Relaxed structures from a DFT study of PH adsorbed on Ni/Si-terminated NiSi(010) (axes b < a < c)

They can include metastable forms and reference structures, such as a clean host or a free molecule. Learned potentials proposed many of the starting structures, and made any amorphous part.

A slab (HNi40PSi40), relaxed in rev-vdW-DF2 with the first 32 atoms held:
82
Lattice="11.2008 0 0 -5.6004 10.3126 0 0 0 22.5" pbc="T T F"
Ni 1.742 0.04 6
Ni 7.342 0.04 6
Si -0.473 0.931 6
Si 5.128 0.931 6
Ni 1.058 2.618 6
Ni 6.659 2.618 6
Si 3.273 3.509 6
Si 8.873 3.509 6
Ni 1.742 5.196 6
Ni 7.343 5.196 6
Si -0.473 6.087 6
Si 5.128 6.087 6
Ni 1.058 7.774 6
Ni 6.659 7.774 6
Si -2.328 8.666 6
Si 3.273 8.666 6
Si 2.328 1.647 7.682
Si 7.928 1.647 7.682
Ni -1.058 2.538 7.682
Ni 4.542 2.538 7.682
Si 0.473 4.225 7.682
Si 6.073 4.225 7.682
Ni -1.742 5.117 7.682
Ni 3.858 5.117 7.682
Si -3.273 6.803 7.682
Si 2.328 6.803 7.682
Ni -1.058 7.695 7.682
Ni 4.542 7.695 7.682
Si 0.473 9.382 7.682
Si 6.073 9.382 7.682
Ni -1.742 10.273 7.682
Ni 3.858 10.273 7.682
Si -0.457 0.921 9.34
Ni 1.056 2.63 9.337
Si 3.248 3.516 9.341
Si 8.866 3.526 9.339
Si 5.136 6.097 9.334
Ni 1.041 7.784 9.347
Ni 6.66 7.779 9.338
Si -2.337 8.677 9.347
Si 3.252 8.681 9.343
Ni 1.742 0.055 9.379
Ni 7.346 0.057 9.367
Si 5.139 0.94 9.356
Ni 6.672 2.633 9.398
Ni 1.735 5.208 9.358
Ni 7.352 5.205 9.366
Si -0.476 6.074 9.371
Ni -1.048 2.528 10.952
Ni 4.517 2.554 11.005
Si 6.025 4.263 11.023
Ni 3.854 5.139 10.995
Si -3.264 6.783 11.041
Si 2.321 6.813 11.027
Ni -1.083 7.694 11.017
Ni 4.51 7.695 10.996
Si 6.059 9.345 11.013
Si 0.448 9.369 11.025
Ni -1.745 10.287 11.036
Ni 3.891 10.277 11.047
Si 2.317 1.678 11.062
Si 7.988 1.653 11.067
Si 0.49 4.198 11.059
Ni -1.713 5.097 11.092
Ni 1.715 0.058 12.536
Ni 7.335 0.058 12.548
Ni 6.633 2.676 12.512
Si 5.225 0.922 12.626
Ni 7.287 5.244 12.584
Ni 1.758 5.26 12.586
Ni 1.062 7.82 12.58
Ni 6.639 7.792 12.568
Si -0.408 0.851 12.724
Ni 1.093 2.67 12.697
Si 3.22 3.524 12.65
Si 8.762 3.51 12.712
Si -0.385 6.096 12.666
Si 5.144 6.074 12.692
Si -2.429 8.635 12.651
Si 3.203 8.633 12.671
P -0.77 2.663 13.999
H -1.011 2.396 15.386

A slab (HNi40PSi40), relaxed in rev-vdW-DF2 with the first 32 atoms held:
82
Lattice="11.2008 0 0 -5.6004 10.3126 0 0 0 22.5" pbc="T T F"
Ni 1.742 0.04 6
Ni 7.342 0.04 6
Si -0.473 0.931 6
Si 5.128 0.931 6
Ni 1.058 2.618 6
Ni 6.659 2.618 6
Si 3.273 3.509 6
Si 8.873 3.509 6
Ni 1.742 5.196 6
Ni 7.343 5.196 6
Si -0.473 6.087 6
Si 5.128 6.087 6
Ni 1.058 7.774 6
Ni 6.659 7.774 6
Si -2.328 8.666 6
Si 3.273 8.666 6
Si 2.328 1.647 7.682
Si 7.928 1.647 7.682
Ni -1.058 2.538 7.682
Ni 4.542 2.538 7.682
Si 0.473 4.225 7.682
Si 6.073 4.225 7.682
Ni -1.742 5.117 7.682
Ni 3.858 5.117 7.682
Si -3.273 6.803 7.682
Si 2.328 6.803 7.682
Ni -1.058 7.695 7.682
Ni 4.542 7.695 7.682
Si 0.473 9.382 7.682
Si 6.073 9.382 7.682
Ni -1.742 10.273 7.682
Ni 3.858 10.273 7.682
Ni 1.761 0.065 9.319
Si 5.138 0.947 9.339
Si 3.261 3.544 9.347
Si -0.467 6.09 9.35
Si 5.14 6.091 9.346
Ni 6.658 7.784 9.333
Si -2.341 8.667 9.335
Ni 7.354 0.039 9.352
Si -0.468 0.947 9.353
Ni 1.051 2.636 9.38
Ni 6.668 2.622 9.369
Si 8.866 3.488 9.368
Ni 1.74 5.22 9.371
Ni 7.346 5.197 9.352
Ni 1.061 7.786 9.397
Si 3.264 8.658 9.363
Si 2.349 1.644 11.036
Ni 4.521 2.575 11.007
Si 0.432 4.22 11.045
Si 6.076 4.226 11.033
Ni -1.758 5.114 11.004
Si -3.308 6.815 11.048
Ni -1.097 7.687 11.005
Ni 4.556 7.704 10.996
Si -5.069 9.39 10.971
Si 0.424 9.416 11.022
Ni 3.893 10.237 11.003
Ni -1.734 10.273 10.988
Si 7.904 1.564 11.081
Ni -1.101 2.507 11.086
Ni 3.876 5.159 11.057
Si 2.375 6.866 11.085
Ni 1.799 0.064 12.561
Ni 1.062 2.638 12.572
Ni 6.634 2.65 12.576
Si 3.17 3.514 12.65
Ni 7.355 5.235 12.586
Ni 1.698 5.259 12.563
Ni 0.929 7.786 12.563
Ni 7.182 0.044 12.689
Si -0.358 0.88 12.729
Si 5.109 0.961 12.661
Si 8.764 3.479 12.671
Si -0.486 6.037 12.681
Si 5.228 6.004 12.705
Ni 6.552 7.849 12.655
Si -2.425 8.596 12.662
Si 4.466 8.94 13.033
P 2.397 8.697 13.875
H 2.364 8.587 15.299

A slab (HNi40PSi40), relaxed in rev-vdW-DF2 with the first 32 atoms held:
82
Lattice="11.2008 0 0 -5.6004 10.3126 0 0 0 22.5" pbc="T T F"
Ni 1.742 0.04 6
Ni 7.342 0.04 6
Si -0.473 0.931 6
Si 5.128 0.931 6
Ni 1.058 2.618 6
Ni 6.659 2.618 6
Si 3.273 3.509 6
Si 8.873 3.509 6
Ni 1.742 5.196 6
Ni 7.343 5.196 6
Si -0.473 6.087 6
Si 5.128 6.087 6
Ni 1.058 7.774 6
Ni 6.659 7.774 6
Si -2.328 8.666 6
Si 3.273 8.666 6
Si 2.328 1.647 7.682
Si 7.928 1.647 7.682
Ni -1.058 2.538 7.682
Ni 4.542 2.538 7.682
Si 0.473 4.225 7.682
Si 6.073 4.225 7.682
Ni -1.742 5.117 7.682
Ni 3.858 5.117 7.682
Si -3.273 6.803 7.682
Si 2.328 6.803 7.682
Ni -1.058 7.695 7.682
Ni 4.542 7.695 7.682
Si 0.473 9.382 7.682
Si 6.073 9.382 7.682
Ni -1.742 10.273 7.682
Ni 3.858 10.273 7.682
Ni 7.343 0.055 9.347
Si -0.469 0.938 9.34
Ni 1.058 2.62 9.337
Ni 6.646 2.63 9.349
Si 8.856 3.521 9.347
Si -0.456 6.077 9.342
Ni 1.058 7.785 9.345
Si -2.337 8.686 9.337
Si 3.255 8.677 9.344
Ni 1.748 0.05 9.365
Si 5.127 0.927 9.365
Si 3.266 3.519 9.35
Ni 1.744 5.208 9.379
Ni 7.348 5.212 9.369
Si 5.138 6.095 9.359
Ni 6.669 7.789 9.393
Si 2.335 1.63 11.04
Si 7.916 1.646 11.036
Ni -1.091 2.532 11.004
Ni 4.519 2.536 11.023
Si 0.46 4.176 11.014
Si 6.053 4.211 11.032
Ni 3.863 5.128 11.04
Ni -1.047 7.698 10.955
Ni 4.512 7.712 11.016
Si 0.489 9.383 11.031
Si 6.031 9.416 11.027
Ni 3.855 10.292 11.012
Ni -1.708 5.122 11.05
Si -3.219 6.809 11.061
Si 2.325 6.83 11.056
Ni -1.707 10.26 11.084
Ni 1.723 5.216 12.525
Ni 6.646 7.834 12.515
Ni 1.707 0.081 12.582
Ni 7.337 0.087 12.594
Ni 1.046 2.633 12.576
Ni 6.661 2.66 12.586
Ni 7.343 5.218 12.553
Si 5.233 6.081 12.632
Si -0.436 0.908 12.698
Si 5.2 0.946 12.685
Si 3.177 3.477 12.662
Si 8.799 3.475 12.668
Si -0.384 6.026 12.676
Ni 1.049 7.831 12.659
Si -2.41 8.659 12.7
Si 3.211 8.677 12.669
H 0.238 8.48 14.044
P -1.007 7.602 14.22
